Relaxed structures from a DFT study of the etch step (*O)3Si(CH3) + H2O(g) → (*O)2Si(CH3)(OH) + *OH (H2O breaking the Si-O back bond) on amorphous SiO2 with 4.1 Si-CH3 per nm²

They can include metastable forms, forms that only their symmetry keeps from distorting, and reference structures, such as a clean host or a free molecule. Many lattices were held, and may come from another functional. Learned potentials proposed many of the starting structures, and made any amorphous part.

A slab (6 C, 26 H, 55 O and 29 Si atoms), relaxed in r2SCAN+rVV10 with the first 34 atoms held:
116
Lattice="12.0481 0 0 -0.1842 12.0409 0 0 0 25" pbc="T T F"
H 6.495 8.504 6
H 1.397 2.37 6.221
H 5.891 4.253 6.189
H 11.44 11.547 6.235
O 0.269 11.591 6.618
O 0.771 2.226 6.933
O 8.161 3.645 7.092
H 10.633 4.226 7.212
Si 6.606 3.958 7.436
Si 6.571 8.685 7.449
Si 0.771 0.764 7.654
O 7.192 10.182 7.744
H 2.94 4.14 7.884
Si 9.444 3.98 8.027
O 5.941 2.668 8.148
O 7.549 7.546 8.092
O 5.076 8.57 8.086
O 2.237 0.405 8.21
O 6.488 5.182 8.481
O 9.145 0.083 8.704
O 11.695 0.874 8.784
O 9.067 5.368 8.81
O 3.884 10.753 8.875
O 9.703 2.679 8.951
Si 7.654 6.183 8.968
Si 7.948 10.878 9.001
Si 3.326 0.06 9.347
Si 10.2 1.178 9.301
Si 4.285 9.267 9.312
O 8.806 9.659 9.647
O 2.968 8.441 9.835
O 6.863 11.426 10.101
O 5.329 9.28 10.562
O 2.308 11.819 10.685
Si 2.998 4.305 9.333
O 2.992 5.9 9.47
O 4.469 1.165 9.658
Si 5.355 2.518 9.664
O 4.365 3.744 9.993
O 1.779 3.628 10.168
O 7.33 6.452 10.528
Si 2.853 7.028 10.589
O 6.515 2.623 10.809
O 10.342 1.095 10.903
Si 9.222 9.484 11.205
O 1.422 6.801 11.328
O 10.698 10.056 11.442
O 11.716 3.286 11.597
O 4.149 7.023 11.577
Si 1.288 3.337 11.688
O 9.047 7.97 11.712
Si 7.104 11.451 11.712
O 9.019 3.144 11.825
Si 10.447 2.34 11.939
Si 4.981 8.395 11.915
Si 7.577 2.4 12.015
Si 7.705 7.086 11.966
Si 2.031 0.315 12.135
O 7.932 0.835 12.059
O 8.199 10.348 12.096
O 1.983 1.954 12.216
O 0.342 11.858 12.364
O 6.426 7.963 12.51
O 1.7 4.591 12.683
O 5.881 11.223 12.742
Si 1.184 6.154 12.804
O 3.964 9.247 12.84
Si 11.451 10.616 12.757
O 8.06 5.99 13.075
O 0.318 9.36 13.204
O 2.802 11.664 13.249
O 10.74 1.783 13.413
O 11.737 6.176 13.441
O 7.02 2.721 13.515
H 3.759 4.236 13.728
H 5.215 3.752 13.764
O 1.963 7.211 13.782
Si 3.386 10.302 13.932
O 10.404 11.21 13.866
H 10.369 4.312 14.186
H 8.881 3.458 14.301
O 4.535 4.183 14.298
Si 1.164 8.549 14.324
Si 5.998 11.185 14.406
Si 10.308 0.668 14.51
Si 8.556 5.859 14.637
H 7.135 9.079 14.68
H 8.328 10.367 14.728
O 8.744 0.995 14.839
C 9.446 4.247 14.767
O 6.199 0.668 14.923
Si 7.324 1.818 14.895
O 2.264 9.586 14.861
O 4.573 10.641 14.945
Si 11.331 6.631 15
O 9.743 6.957 14.983
C 7.324 10.092 15.042
O 0.075 8.019 15.389
H 6.259 5.543 15.461
C 7.114 6.165 15.741
H 6.799 7.208 15.652
H 0.334 0.702 15.804
H 9.702 3.96 15.787
H 11.954 4.365 15.854
C 11.32 0.829 16.032
H 7.279 10.078 16.136
C 11.949 5.389 16.226
C 7.058 2.785 16.43
H 6.065 3.241 16.378
H 11.186 1.81 16.497
H 0.928 5.66 16.486
H 7.785 3.56 16.653
H 11.045 0.066 16.765
H 7.357 5.984 16.791
H 11.363 5.415 17.15
H 7.049 2.069 17.258

A slab (6 C, 26 H, 55 O and 29 Si atoms), relaxed in r2SCAN+rVV10 with the first 34 atoms held:
116
Lattice="12.0481 0 0 -0.1842 12.0409 0 0 0 25" pbc="T T F"
H 6.495 8.504 6
H 1.397 2.37 6.221
H 5.891 4.253 6.189
H 11.44 11.547 6.235
O 0.269 11.591 6.618
O 0.771 2.226 6.933
O 8.161 3.645 7.092
H 10.633 4.226 7.212
Si 6.606 3.958 7.436
Si 6.571 8.685 7.449
Si 0.771 0.764 7.654
O 7.192 10.182 7.744
H 2.94 4.14 7.884
Si 9.444 3.98 8.027
O 5.941 2.668 8.148
O 7.549 7.546 8.092
O 5.076 8.57 8.086
O 2.237 0.405 8.21
O 6.488 5.182 8.481
O 9.145 0.083 8.704
O 11.695 0.874 8.784
O 9.067 5.368 8.81
O 3.884 10.753 8.875
O 9.703 2.679 8.951
Si 7.654 6.183 8.968
Si 7.948 10.878 9.001
Si 3.326 0.06 9.347
Si 10.2 1.178 9.301
Si 4.285 9.267 9.312
O 8.806 9.659 9.647
O 2.968 8.441 9.835
O 6.863 11.426 10.101
O 5.329 9.28 10.562
O 2.308 11.819 10.685
Si 2.936 4.279 9.353
O 2.963 5.875 9.51
Si 5.338 2.523 9.641
O 4.48 1.15 9.662
O 4.302 3.703 10.001
O 1.696 3.612 10.193
O 7.359 6.46 10.528
O 6.592 2.68 10.647
Si 2.852 7.032 10.603
O 10.27 1.041 10.902
Si 9.271 9.518 11.199
O 1.437 6.819 11.365
O 10.805 9.943 11.409
O 4.143 7.051 11.597
Si 1.257 3.287 11.733
Si 7.153 11.523 11.712
O 11.695 3.091 11.798
O 9.028 8.032 11.753
O 9.01 3.139 11.874
Si 5.003 8.403 11.922
Si 10.351 2.204 12.033
Si 7.497 2.521 11.976
Si 7.73 7.085 11.967
Si 2.051 0.309 12.135
O 7.785 0.95 12.144
O 8.362 10.526 12.071
O 2.035 1.938 12.242
O 0.35 11.855 12.326
O 6.44 7.945 12.498
O 1.65 4.563 12.689
Si 11.624 10.485 12.688
Si 1.194 6.128 12.816
O 5.982 11.174 12.78
O 4.073 9.264 12.929
O 0.642 9.315 13.027
O 8.094 5.979 13.06
O 6.674 3.077 13.258
O 2.806 11.65 13.257
O 11.729 6.205 13.404
O 10.408 1.493 13.472
O 2.016 7.116 13.844
O 10.671 10.917 13.935
H 6.602 2.43 13.974
Si 3.464 10.346 13.975
H 10.307 4.078 14.159
Si 1.286 8.523 14.291
Si 6.164 11.071 14.42
H 8.756 3.299 14.488
H 6.955 8.774 14.456
Si 10.723 0.377 14.609
Si 8.578 5.744 14.611
C 9.409 4.113 14.781
H 8.302 9.872 14.751
H 1.039 1.054 14.877
O 2.381 9.546 14.903
O 6.896 0.442 15.04
Si 11.338 6.671 14.954
O 9.732 6.876 14.997
C 7.246 9.691 14.966
O 4.637 10.861 14.953
O 0.055 8.104 15.259
C 0.204 0.813 15.539
H 6.39 5.139 15.478
O 9.477 0.353 15.65
H 6.616 6.884 15.62
C 7.116 5.919 15.727
H 9.693 3.937 15.82
H 11.918 4.433 15.873
H 7.128 9.527 16.04
Si 8.006 0.668 16.236
H 0.02 1.685 16.174
C -0.03 5.472 16.186
H 0.331 12.029 16.186
H 1.034 5.682 16.33
O 7.938 2.254 16.636
H 7.408 5.8 16.775
H 7.137 2.562 17.065
H 11.526 5.585 17.157
H 7.992 10.705 17.682
C 7.481 11.667 17.727
H 6.411 11.478 17.852
H 8.019 0.145 18.623

A slab (6 C, 26 H, 55 O and 29 Si atoms), relaxed in r2SCAN+rVV10 with the first 34 atoms held:
116
Lattice="12.0481 0 0 -0.1842 12.0409 0 0 0 25" pbc="T T F"
H 6.495 8.504 6
H 1.397 2.37 6.221
H 5.891 4.253 6.189
H 11.44 11.547 6.235
O 0.269 11.591 6.618
O 0.771 2.226 6.933
O 8.161 3.645 7.092
H 10.633 4.226 7.212
Si 6.606 3.958 7.436
Si 6.571 8.685 7.449
Si 0.771 0.764 7.654
O 7.192 10.182 7.744
H 2.94 4.14 7.884
Si 9.444 3.98 8.027
O 5.941 2.668 8.148
O 7.549 7.546 8.092
O 5.076 8.57 8.086
O 2.237 0.405 8.21
O 6.488 5.182 8.481
O 9.145 0.083 8.704
O 11.695 0.874 8.784
O 9.067 5.368 8.81
O 3.884 10.753 8.875
O 9.703 2.679 8.951
Si 7.654 6.183 8.968
Si 7.948 10.878 9.001
Si 3.326 0.06 9.347
Si 10.2 1.178 9.301
Si 4.285 9.267 9.312
O 8.806 9.659 9.647
O 2.968 8.441 9.835
O 6.863 11.426 10.101
O 5.329 9.28 10.562
O 2.308 11.819 10.685
Si 2.997 4.304 9.334
O 2.987 5.899 9.481
O 4.468 1.167 9.657
Si 5.353 2.52 9.663
O 4.371 3.752 9.989
O 1.782 3.622 10.165
O 7.33 6.448 10.532
Si 2.841 7.032 10.593
O 6.518 2.627 10.802
O 10.332 1.084 10.902
Si 9.224 9.486 11.205
O 1.417 6.824 11.339
O 10.698 10.059 11.445
O 11.711 3.271 11.571
O 4.149 7.023 11.581
Si 1.284 3.341 11.686
O 9.048 7.972 11.709
Si 7.102 11.449 11.712
O 9.02 3.141 11.813
Si 10.446 2.335 11.931
Si 4.983 8.403 11.919
Si 7.579 2.4 12.006
Si 7.709 7.088 11.967
Si 2.027 0.321 12.133
O 7.923 0.834 12.065
O 8.197 10.347 12.097
O 1.975 1.955 12.213
O 0.339 11.86 12.364
O 6.424 7.961 12.509
O 1.65 4.602 12.669
O 5.878 11.215 12.738
H 4.701 5.367 12.809
Si 1.17 6.161 12.811
O 3.961 9.247 12.842
Si 11.448 10.621 12.761
O 8.064 6.001 13.085
O 0.311 9.366 13.214
O 2.801 11.667 13.245
O 10.735 1.787 13.41
H 5.508 4.188 13.381
O 7.025 2.738 13.504
O 11.723 6.205 13.452
O 4.827 4.834 13.605
O 1.956 7.217 13.788
Si 3.382 10.308 13.932
O 10.4 11.218 13.868
H 10.369 4.333 14.175
H 8.888 3.471 14.295
Si 1.16 8.554 14.332
Si 5.992 11.195 14.402
Si 10.299 0.676 14.509
Si 8.557 5.871 14.65
H 7.124 9.093 14.687
H 8.323 10.375 14.738
O 8.734 1.001 14.832
C 9.451 4.26 14.763
O 6.187 0.686 14.902
Si 7.318 1.83 14.879
O 2.263 9.592 14.863
O 4.569 10.651 14.944
Si 11.327 6.648 15.014
O 9.739 6.975 15
C 7.317 10.106 15.049
H 6.23 5.666 15.416
O 0.075 8.033 15.406
H 0.309 0.725 15.834
H 9.72 3.966 15.777
H -0.028 4.39 15.822
C 7.127 6.181 15.769
H 6.906 7.253 15.786
C 11.29 0.848 16.043
H 7.269 10.093 16.142
C 11.935 5.395 16.237
H 6.145 3.393 16.315
C 7.06 2.802 16.413
H 11.144 1.831 16.498
H 0.879 5.707 16.574
H 7.869 3.469 16.7
H 11.006 0.089 16.777
H 7.343 5.878 16.796
H 11.291 5.349 17.12
H 6.9 2.084 17.223

A slab (6 C, 26 H, 55 O and 29 Si atoms), relaxed in r2SCAN+rVV10 with the first 34 atoms held:
116
Lattice="12.0481 0 0 -0.1842 12.0409 0 0 0 25" pbc="T T F"
H 6.495 8.504 6
H 1.397 2.37 6.221
H 5.891 4.253 6.189
H 11.44 11.547 6.235
O 0.269 11.591 6.618
O 0.771 2.226 6.933
O 8.161 3.645 7.092
H 10.633 4.226 7.212
Si 6.606 3.958 7.436
Si 6.571 8.685 7.449
Si 0.771 0.764 7.654
O 7.192 10.182 7.744
H 2.94 4.14 7.884
Si 9.444 3.98 8.027
O 5.941 2.668 8.148
O 7.549 7.546 8.092
O 5.076 8.57 8.086
O 2.237 0.405 8.21
O 6.488 5.182 8.481
O 9.145 0.083 8.704
O 11.695 0.874 8.784
O 9.067 5.368 8.81
O 3.884 10.753 8.875
O 9.703 2.679 8.951
Si 7.654 6.183 8.968
Si 7.948 10.878 9.001
Si 3.326 0.06 9.347
Si 10.2 1.178 9.301
Si 4.285 9.267 9.312
O 8.806 9.659 9.647
O 2.968 8.441 9.835
O 6.863 11.426 10.101
O 5.329 9.28 10.562
O 2.308 11.819 10.685
Si 2.993 4.305 9.335
O 2.983 5.9 9.481
O 4.47 1.164 9.658
Si 5.354 2.52 9.665
O 4.364 3.746 9.987
O 1.775 3.626 10.169
O 7.331 6.456 10.527
Si 2.848 7.031 10.597
O 6.514 2.626 10.81
O 10.332 1.086 10.902
Si 9.226 9.486 11.204
O 1.42 6.822 11.343
O 10.704 10.053 11.439
O 11.708 3.271 11.59
O 4.148 7.028 11.583
Si 1.28 3.341 11.69
O 9.049 7.974 11.714
Si 7.108 11.455 11.71
O 9.016 3.144 11.82
Si 10.438 2.333 11.937
Si 4.985 8.396 11.915
Si 7.569 2.409 12.022
Si 7.71 7.088 11.963
Si 2.027 0.322 12.132
O 7.921 0.841 12.064
O 8.205 10.355 12.095
O 1.979 1.957 12.216
O 0.339 11.863 12.361
O 6.428 7.961 12.513
O 1.661 4.6 12.68
O 5.885 11.216 12.741
Si 1.172 6.16 12.812
Si 11.455 10.616 12.754
O 3.975 9.248 12.851
O 8.07 5.988 13.068
O 0.334 9.367 13.198
O 2.8 11.667 13.246
O 10.726 1.773 13.413
O 7.04 2.727 13.529
O 11.723 6.204 13.45
O 1.956 7.209 13.8
Si 3.383 10.307 13.929
O 10.407 11.199 13.866
H 10.4 4.312 14.189
H 8.917 3.447 14.295
Si 1.162 8.555 14.329
Si 6.001 11.185 14.398
Si 10.304 0.656 14.511
Si 8.568 5.845 14.626
H 7.102 9.074 14.749
H 8.321 10.337 14.706
O 8.735 0.964 14.835
C 9.473 4.243 14.762
O 6.187 0.676 14.917
Si 7.336 1.82 14.89
O 2.269 9.589 14.867
O 4.568 10.661 14.947
Si 11.322 6.652 15.011
O 9.729 6.963 14.994
C 7.32 10.099 15.058
H 6.284 5.448 15.427
O 0.061 8.046 15.392
H 6.746 7.139 15.619
C 7.104 6.111 15.717
H 0.321 0.701 15.824
H 9.724 3.962 15.785
H -0.046 4.399 15.858
C 11.303 0.822 16.04
C 11.937 5.415 16.246
H 7.304 10.138 16.152
H 4.871 0.742 16.447
H 11.162 1.8 16.507
C 7.091 2.75 16.453
H 6.082 3.171 16.469
H 0.89 5.722 16.561
H 7.8 3.546 16.658
H 11.024 0.056 16.769
H 7.331 5.939 16.772
H 11.308 5.401 17.141
O 4.422 0.705 17.302
H 7.138 2.022 17.269
H 3.853 11.864 17.307

A slab (6 C, 26 H, 55 O and 29 Si atoms), relaxed in r2SCAN+rVV10 with the first 34 atoms held:
116
Lattice="12.0481 0 0 -0.1842 12.0409 0 0 0 25" pbc="T T F"
H 6.495 8.504 6
H 1.397 2.37 6.221
H 5.891 4.253 6.189
H 11.44 11.547 6.235
O 0.269 11.591 6.618
O 0.771 2.226 6.933
O 8.161 3.645 7.092
H 10.633 4.226 7.212
Si 6.606 3.958 7.436
Si 6.571 8.685 7.449
Si 0.771 0.764 7.654
O 7.192 10.182 7.744
H 2.94 4.14 7.884
Si 9.444 3.98 8.027
O 5.941 2.668 8.148
O 7.549 7.546 8.092
O 5.076 8.57 8.086
O 2.237 0.405 8.21
O 6.488 5.182 8.481
O 9.145 0.083 8.704
O 11.695 0.874 8.784
O 9.067 5.368 8.81
O 3.884 10.753 8.875
O 9.703 2.679 8.951
Si 7.654 6.183 8.968
Si 7.948 10.878 9.001
Si 3.326 0.06 9.347
Si 10.2 1.178 9.301
Si 4.285 9.267 9.312
O 8.806 9.659 9.647
O 2.968 8.441 9.835
O 6.863 11.426 10.101
O 5.329 9.28 10.562
O 2.308 11.819 10.685
Si 2.999 4.306 9.335
O 2.988 5.901 9.48
O 4.469 1.164 9.657
Si 5.356 2.518 9.667
O 4.369 3.747 9.987
O 1.78 3.629 10.168
O 7.329 6.453 10.527
Si 2.847 7.031 10.596
O 6.508 2.612 10.822
O 10.334 1.088 10.901
Si 9.219 9.485 11.206
O 1.418 6.82 11.34
O 10.693 10.058 11.445
O 11.706 3.281 11.574
O 4.143 7.029 11.587
Si 1.278 3.344 11.685
O 9.046 7.972 11.713
Si 7.104 11.456 11.712
O 9.01 3.15 11.803
Si 10.435 2.345 11.921
Si 4.981 8.398 11.916
Si 7.575 2.4 12.027
Si 7.707 7.085 11.962
Si 2.024 0.324 12.13
O 7.938 0.834 12.071
O 8.191 10.345 12.099
O 1.971 1.959 12.214
O 0.334 11.866 12.356
O 6.424 7.956 12.51
O 1.654 4.6 12.681
O 5.877 11.235 12.74
Si 1.167 6.162 12.809
Si 11.455 10.618 12.754
O 3.973 9.253 12.85
O 8.068 5.987 13.069
O 0.332 9.367 13.192
O 2.792 11.669 13.246
O 10.715 1.792 13.399
O 11.718 6.208 13.448
O 7.073 2.713 13.545
O 1.952 7.21 13.798
Si 3.382 10.313 13.931
O 10.418 11.209 13.875
H 10.405 4.329 14.187
H 8.925 3.461 14.287
Si 1.161 8.557 14.325
Si 5.996 11.187 14.401
Si 10.353 0.675 14.511
Si 8.568 5.851 14.626
H 7.135 9.068 14.571
C 9.48 4.253 14.761
H 8.318 10.347 14.782
O 6.244 0.66 14.94
O 8.79 0.967 14.912
Si 7.366 1.814 14.913
O 2.267 9.589 14.863
O 4.564 10.671 14.945
Si 11.318 6.658 15.008
O 9.726 6.974 14.993
C 7.298 10.05 15.018
O 0.058 8.051 15.389
H 6.292 5.444 15.451
H 6.733 7.147 15.589
H 0.435 0.756 15.694
C 7.104 6.126 15.716
H 9.732 3.964 15.78
H -0.008 4.415 15.833
C 11.433 0.876 15.98
H 7.182 9.954 16.103
C 11.931 5.42 16.243
H 11.311 1.868 16.423
C 7.127 2.76 16.465
H 6.105 3.148 16.485
H 7.81 3.584 16.643
H 0.863 5.751 16.596
H 8.652 0.039 16.815
H 11.206 0.14 16.755
H 7.341 5.988 16.774
H 11.275 5.362 17.116
H 7.222 2.047 17.291
H 8.543 10.961 17.847
O 8.444 11.914 17.766

A slab (6 C, 26 H, 55 O and 29 Si atoms), relaxed in r2SCAN+rVV10 with the first 34 atoms held:
116
Lattice="12.0481 0 0 -0.1842 12.0409 0 0 0 25" pbc="T T F"
H 6.495 8.504 6
H 1.397 2.37 6.221
H 5.891 4.253 6.189
H 11.44 11.547 6.235
O 0.269 11.591 6.618
O 0.771 2.226 6.933
O 8.161 3.645 7.092
H 10.633 4.226 7.212
Si 6.606 3.958 7.436
Si 6.571 8.685 7.449
Si 0.771 0.764 7.654
O 7.192 10.182 7.744
H 2.94 4.14 7.884
Si 9.444 3.98 8.027
O 5.941 2.668 8.148
O 7.549 7.546 8.092
O 5.076 8.57 8.086
O 2.237 0.405 8.21
O 6.488 5.182 8.481
O 9.145 0.083 8.704
O 11.695 0.874 8.784
O 9.067 5.368 8.81
O 3.884 10.753 8.875
O 9.703 2.679 8.951
Si 7.654 6.183 8.968
Si 7.948 10.878 9.001
Si 3.326 0.06 9.347
Si 10.2 1.178 9.301
Si 4.285 9.267 9.312
O 8.806 9.659 9.647
O 2.968 8.441 9.835
O 6.863 11.426 10.101
O 5.329 9.28 10.562
O 2.308 11.819 10.685
Si 2.996 4.305 9.334
O 2.985 5.9 9.478
O 4.469 1.165 9.66
Si 5.355 2.52 9.665
O 4.365 3.746 9.988
O 1.779 3.624 10.17
O 7.332 6.458 10.527
Si 2.851 7.03 10.595
O 6.515 2.626 10.808
O 10.335 1.086 10.902
Si 9.227 9.489 11.204
O 1.424 6.81 11.341
O 10.703 10.064 11.44
O 11.714 3.264 11.592
O 4.152 7.026 11.58
Si 1.284 3.339 11.689
O 9.052 7.976 11.713
Si 7.108 11.455 11.711
O 9.018 3.145 11.815
Si 10.438 2.332 11.937
Si 4.987 8.395 11.915
Si 7.572 2.41 12.02
Si 7.712 7.089 11.963
Si 2.034 0.318 12.135
O 7.922 0.842 12.06
O 8.205 10.356 12.096
O 1.998 1.96 12.226
O 0.345 11.867 12.371
O 6.431 7.962 12.513
O 1.671 4.591 12.685
O 5.887 11.214 12.743
Si 1.177 6.155 12.813
O 3.971 9.245 12.847
Si 11.454 10.622 12.758
O 8.073 5.988 13.065
O 0.326 9.367 13.197
O 2.815 11.671 13.245
O 10.721 1.776 13.415
O 11.728 6.192 13.449
O 7.04 2.732 13.523
O 1.956 7.21 13.796
Si 3.387 10.303 13.931
O 10.408 11.206 13.871
H 3.395 2.714 14.169
H 10.394 4.308 14.201
H 8.908 3.447 14.302
Si 1.159 8.554 14.325
Si 6 11.187 14.403
Si 10.295 0.662 14.515
Si 8.564 5.846 14.626
H 7.11 9.082 14.746
H 8.326 10.349 14.705
O 8.725 0.968 14.835
C 9.464 4.242 14.77
O 6.174 0.683 14.904
H 4.331 1.746 14.888
Si 7.323 1.825 14.886
O 2.264 9.59 14.859
O 4.572 10.651 14.946
O 3.811 2.549 15.022
Si 11.323 6.644 15.008
O 9.731 6.959 14.992
C 7.326 10.107 15.058
O 0.06 8.039 15.388
H 6.293 5.427 15.46
H 6.712 7.136 15.567
C 7.098 6.123 15.711
H 0.314 0.757 15.824
H 9.709 3.963 15.795
H -0.054 4.389 15.856
C 11.293 0.842 16.044
C 11.943 5.408 16.241
H 7.312 10.139 16.152
C 7.074 2.758 16.445
H 11.121 1.812 16.517
H 6.042 3.123 16.456
H 0.904 5.706 16.537
H 7.743 3.593 16.628
H 11.04 0.062 16.768
H 7.337 6.008 16.771
H 11.328 5.403 17.145
H 7.179 2.044 17.269

A slab (6 C, 26 H, 55 O and 29 Si atoms), relaxed in r2SCAN+rVV10 with the first 34 atoms held:
116
Lattice="12.0481 0 0 -0.1842 12.0409 0 0 0 25" pbc="T T F"
H 6.495 8.504 6
H 1.397 2.37 6.221
H 5.891 4.253 6.189
H 11.44 11.547 6.235
O 0.269 11.591 6.618
O 0.771 2.226 6.933
O 8.161 3.645 7.092
H 10.633 4.226 7.212
Si 6.606 3.958 7.436
Si 6.571 8.685 7.449
Si 0.771 0.764 7.654
O 7.192 10.182 7.744
H 2.94 4.14 7.884
Si 9.444 3.98 8.027
O 5.941 2.668 8.148
O 7.549 7.546 8.092
O 5.076 8.57 8.086
O 2.237 0.405 8.21
O 6.488 5.182 8.481
O 9.145 0.083 8.704
O 11.695 0.874 8.784
O 9.067 5.368 8.81
O 3.884 10.753 8.875
O 9.703 2.679 8.951
Si 7.654 6.183 8.968
Si 7.948 10.878 9.001
Si 3.326 0.06 9.347
Si 10.2 1.178 9.301
Si 4.285 9.267 9.312
O 8.806 9.659 9.647
O 2.968 8.441 9.835
O 6.863 11.426 10.101
O 5.329 9.28 10.562
O 2.308 11.819 10.685
Si 2.95 4.287 9.351
O 2.994 5.882 9.512
Si 5.342 2.516 9.647
O 4.481 1.147 9.659
O 4.31 3.699 10.003
O 1.7 3.629 10.18
O 7.342 6.455 10.53
Si 2.861 7.035 10.607
O 6.566 2.645 10.698
O 10.273 1.065 10.903
Si 9.249 9.496 11.203
O 1.44 6.812 11.356
O 10.773 9.938 11.422
O 4.147 7.064 11.61
Si 1.244 3.306 11.713
O 9.027 7.999 11.74
Si 7.139 11.507 11.706
O 11.679 3.145 11.755
O 8.995 3.144 11.914
Si 5.006 8.419 11.935
Si 10.36 2.231 12.029
Si 7.503 2.482 12.009
Si 7.714 7.078 11.974
Si 2.01 0.309 12.117
O 7.842 0.917 12.134
O 8.302 10.465 12.081
O 1.995 1.939 12.214
O 0.314 11.854 12.286
O 6.446 7.967 12.518
O 1.664 4.565 12.683
Si 11.594 10.495 12.694
O 5.918 11.228 12.733
Si 1.199 6.131 12.812
O 4.07 9.286 12.932
O 0.618 9.331 13.041
O 8.066 5.968 13.072
O 2.753 11.653 13.248
O 6.709 2.959 13.332
O 11.737 6.191 13.406
O 10.478 1.548 13.473
H 3.835 2.043 13.761
O 2.018 7.13 13.828
O 10.646 10.956 13.928
Si 3.438 10.364 13.97
Si 1.28 8.53 14.291
H 10.23 4.096 14.372
Si 6.082 11.29 14.384
Si 10.71 0.415 14.626
H 8.67 3.342 14.554
Si 8.521 5.827 14.648
Si 6.08 2.31 14.709
C 4.258 2.438 14.684
H 6.988 9.096 14.694
H 8.315 10.249 14.724
O 6.659 0.77 14.819
H 3.962 3.49 14.753
C 9.283 4.16 14.914
O 2.375 9.551 14.902
O 4.59 10.944 14.936
H 1.082 0.765 14.995
Si 11.34 6.668 14.951
O 9.741 6.902 14.967
C 7.287 10.085 15.046
H 8.55 0.547 15.302
O 0.064 8.093 15.266
H 3.815 1.9 15.525
H 6.207 5.667 15.46
O 9.45 0.47 15.647
C 0.176 0.778 15.607
C 7.093 6.242 15.737
H 6.851 7.305 15.674
H 11.854 4.422 15.911
O 6.604 3.093 16.035
H 9.502 3.999 15.976
H 0.101 1.763 16.077
H 7.262 10.089 16.14
C -0.056 5.465 16.194
H 1.017 5.641 16.318
H 0.3 0.037 16.401
H 7.489 2.904 16.356
H 7.318 6.013 16.783
H 11.522 5.62 17.17

A slab (6 C, 26 H, 55 O and 29 Si atoms), relaxed in r2SCAN+rVV10 with the first 34 atoms held:
116
Lattice="12.0481 0 0 -0.1842 12.0409 0 0 0 25" pbc="T T F"
H 6.495 8.504 6
H 1.397 2.37 6.221
H 5.891 4.253 6.189
H 11.44 11.547 6.235
O 0.269 11.591 6.618
O 0.771 2.226 6.933
O 8.161 3.645 7.092
H 10.633 4.226 7.212
Si 6.606 3.958 7.436
Si 6.571 8.685 7.449
Si 0.771 0.764 7.654
O 7.192 10.182 7.744
H 2.94 4.14 7.884
Si 9.444 3.98 8.027
O 5.941 2.668 8.148
O 7.549 7.546 8.092
O 5.076 8.57 8.086
O 2.237 0.405 8.21
O 6.488 5.182 8.481
O 9.145 0.083 8.704
O 11.695 0.874 8.784
O 9.067 5.368 8.81
O 3.884 10.753 8.875
O 9.703 2.679 8.951
Si 7.654 6.183 8.968
Si 7.948 10.878 9.001
Si 3.326 0.06 9.347
Si 10.2 1.178 9.301
Si 4.285 9.267 9.312
O 8.806 9.659 9.647
O 2.968 8.441 9.835
O 6.863 11.426 10.101
O 5.329 9.28 10.562
O 2.308 11.819 10.685
Si 2.949 4.286 9.351
O 2.993 5.881 9.513
Si 5.342 2.516 9.647
O 4.48 1.147 9.659
O 4.309 3.699 10.003
O 1.7 3.627 10.179
O 7.342 6.457 10.53
Si 2.861 7.035 10.608
O 6.568 2.645 10.696
O 10.273 1.063 10.903
Si 9.25 9.496 11.203
O 1.44 6.812 11.357
O 10.776 9.935 11.42
O 4.147 7.064 11.61
Si 1.244 3.305 11.713
O 9.027 8.001 11.741
Si 7.14 11.507 11.706
O 11.679 3.144 11.756
O 8.996 3.143 11.914
Si 5.006 8.42 11.935
Si 10.361 2.229 12.03
Si 7.503 2.484 12.008
Si 7.713 7.08 11.974
Si 2.01 0.307 12.117
O 7.84 0.918 12.135
O 8.307 10.469 12.079
O 1.993 1.937 12.214
O 0.314 11.851 12.287
O 6.445 7.969 12.519
O 1.664 4.564 12.681
Si 11.594 10.491 12.693
O 5.919 11.225 12.732
Si 1.199 6.129 12.812
O 4.068 9.286 12.931
O 0.616 9.327 13.043
O 8.064 5.97 13.072
O 2.752 11.653 13.25
O 6.707 2.963 13.329
O 11.737 6.189 13.407
O 10.481 1.545 13.473
H 3.833 2.05 13.751
O 2.018 7.127 13.829
O 10.644 10.951 13.926
Si 3.438 10.362 13.97
Si 1.279 8.526 14.294
H 10.229 4.087 14.351
Si 6.081 11.292 14.384
H 8.668 3.337 14.549
Si 10.71 0.41 14.624
Si 8.523 5.821 14.645
Si 6.075 2.316 14.704
C 4.253 2.449 14.674
H 3.959 3.501 14.738
H 6.976 9.098 14.724
H 8.312 10.244 14.697
O 6.65 0.774 14.817
C 9.287 4.153 14.902
O 2.375 9.549 14.902
O 4.59 10.941 14.936
H 1.083 0.743 14.996
Si 11.339 6.664 14.953
O 9.74 6.897 14.969
C 7.291 10.093 15.048
H 8.55 0.546 15.303
O 0.065 8.087 15.269
H 6.195 5.695 15.425
H 3.806 1.915 15.516
O 9.451 0.467 15.647
C 0.176 0.767 15.606
C 7.097 6.222 15.743
H 6.894 7.295 15.737
H 11.833 4.416 15.913
O 6.595 3.1 16.031
H 9.515 3.994 15.961
H 0.109 1.754 16.071
H 7.292 10.12 16.142
C -0.064 5.457 16.195
H 7.484 2.924 16.347
H 1.011 5.622 16.315
H 0.293 0.028 16.404
H 7.302 5.928 16.776
H 11.52 5.619 17.173
